Relaxed point defects in Zn2Sn2SbP3 (C2)

Each is one defect in a periodic cell, named by the atoms that it adds and removes. Nearby atoms may have rearranged, and its site needn't be the most stable one. Unless it was free, the lattice is the bulk crystal's, which may come from another functional.

Al in place of one Sn atom (AlP18Sb6Sn11Zn12, charge +1), loosely relaxed in r2SCAN+rVV10:
48
Lattice="3.8859 -8.6754 5.1871 3.8859 8.6754 5.1871 -5.1852 0 10.3754" pbc="T T T"
P 1.188 -4.185 3.897
P 1.264 1.58 3.992
Zn -0.457 0 4.472
Sb 3.897 -1.561 5.215
Sb 3.59 -6.782 5.619
Zn 1.773 -2.939 5.826
Zn 1.808 2.86 5.915
P 0.075 -1.352 6.389
P 2.68 -4.684 7.187
Sn 4.518 0.229 7.21
Sn 4.49 6.01 7.154
Al 4.911 -5.468 7.525
P 2.575 1.715 7.813
P 2.578 7.509 7.773
Sn 0.615 -5.69 8.283
Sn 0.623 0.213 8.331
Sn 0.656 5.992 8.359
P -1.329 -4.243 9.145
P 5.24 -1.257 9.151
P -1.364 1.632 9.189
Zn -2.97 -0.016 9.676
Zn 3.394 2.909 9.672
Zn 3.574 -2.746 9.831
Sb 1.26 -1.641 10.267
Sb 1.3 -7.343 10.368
Sb 1.301 4.277 10.41
Zn -0.866 -2.913 11.074
Zn 5.624 0.035 11.122
Zn -0.792 2.918 11.133
P 3.806 1.487 11.546
P 3.961 -4.252 11.594
P -2.578 -1.283 11.6
Sn 1.907 -5.559 12.376
Sn 1.878 0.081 12.371
Sn 1.95 6.029 12.428
P -0.016 -4.048 12.979
P -0.001 1.649 12.962
P 0.005 7.589 13.003
Sn -1.976 -5.528 13.533
Sn -1.87 6.01 13.536
Sn -1.953 0.206 13.587
P 2.533 -1.362 14.364
Zn 0.845 2.852 14.825
Zn 0.819 -2.925 14.895
Sb -1.272 4.226 15.536
Zn 3.051 0.016 16.257
P 1.365 -4.21 16.835
P 1.338 1.568 16.797

Al in place of one Sn atom (AlP36Sb12Sn23Zn24, charge -1), relaxed in r2SCAN+rVV10:
96
Lattice="1.2933 8.6754 10.3748 -1.2933 8.6754 -10.3748 -12.9569 5.7836 0.0013" pbc="T T T"
P -5.109 10.237 -9.176
P -11.608 13.143 -9.168
P -2.584 7.502 -7.782
P -9.06 10.385 -7.785
Sn -4.474 11.789 -7.242
Sn -11.059 14.71 -7.216
P -13.045 16.101 -6.483
P -6.495 13.126 -6.408
Zn -1.75 8.714 -5.914
Zn -8.243 11.583 -5.91
Sb -3.893 10.028 -5.196
Sb -10.368 12.933 -5.213
Zn -5.999 8.683 -4.473
Zn -12.469 11.574 -4.47
Zn -5.992 14.462 -4.481
Zn -12.487 17.328 -4.517
P -1.244 7.361 -3.993
P -7.732 10.246 -3.984
P -1.242 13.134 -3.995
P -7.729 16.018 -3.984
Sn -3.223 5.993 -3.152
Sn -3.231 11.775 -3.167
Sn -9.722 14.654 -3.156
Sn -9.722 8.886 -3.148
P -5.177 7.495 -2.595
P -11.665 10.388 -2.59
P -5.18 13.277 -2.596
P -11.662 16.174 -2.611
Sn -0.624 3.071 -1.982
Sn -7.132 6.002 -2.028
Sn -0.645 8.885 -2.033
Sn -7.124 11.77 -2.027
Sn -0.646 14.666 -2.043
Sn -7.126 17.555 -2.036
P -2.624 4.462 -1.207
P -9.131 7.348 -1.2
P -2.64 10.247 -1.209
P -9.125 13.12 -1.202
P -2.625 16.033 -1.204
P -9.113 18.923 -1.209
Zn -4.353 2.896 -0.718
Zn -10.899 5.817 -0.691
Zn -4.366 8.677 -0.707
Zn -10.84 11.534 -0.681
Zn -4.358 14.471 -0.722
Zn -10.842 17.353 -0.727
Sb -6.471 4.246 -0.004
Sb -0.002 7.132 -0.005
Sb -6.497 10.009 0.003
Sb -6.479 15.81 0.001
Sb -12.954 18.709 -0.003
Sb -12.904 7.244 0.136
Zn -2.094 5.755 0.749
Zn -8.648 8.696 0.733
Zn -2.106 11.571 0.717
Zn -8.59 14.451 0.718
Zn -2.044 17.382 0.69
Zn -8.587 20.255 0.715
P -3.828 7.338 1.205
P -10.434 10.179 1.244
P -3.841 13.134 1.202
P -10.319 16.023 1.2
Sn -5.83 5.993 2.036
Sn -5.833 11.769 2.023
Sn -12.306 14.655 2.033
Sn -5.811 17.566 2.024
Sn -12.302 20.459 2.028
Al -12.29 8.908 2.074
P -1.193 4.518 2.548
P -7.78 7.494 2.59
P -1.292 10.384 2.599
P -7.785 13.259 2.596
Sn -9.742 11.738 3.119
Sn -3.232 14.672 3.149
Sn -3.238 8.875 3.156
Sn -9.715 17.558 3.152
P -5.227 10.243 3.979
P -11.703 13.13 3.983
P -5.229 16.026 3.976
P -11.706 18.919 3.978
Zn -0.477 5.758 4.421
Zn -6.962 8.68 4.469
Zn -0.475 11.568 4.483
Zn -6.958 14.457 4.464
Sb -2.576 7.126 5.18
Sb -9.076 10.032 5.184
Sb -2.589 12.925 5.187
Sb -9.069 15.813 5.188
Zn -4.7 11.572 5.903
Zn -11.182 14.458 5.907
P 0.057 10.248 6.408
P -6.43 13.137 6.395
Sn -1.93 8.878 7.214
Sn -8.427 11.781 7.214
P -3.882 10.38 7.779
P -10.366 13.284 7.792
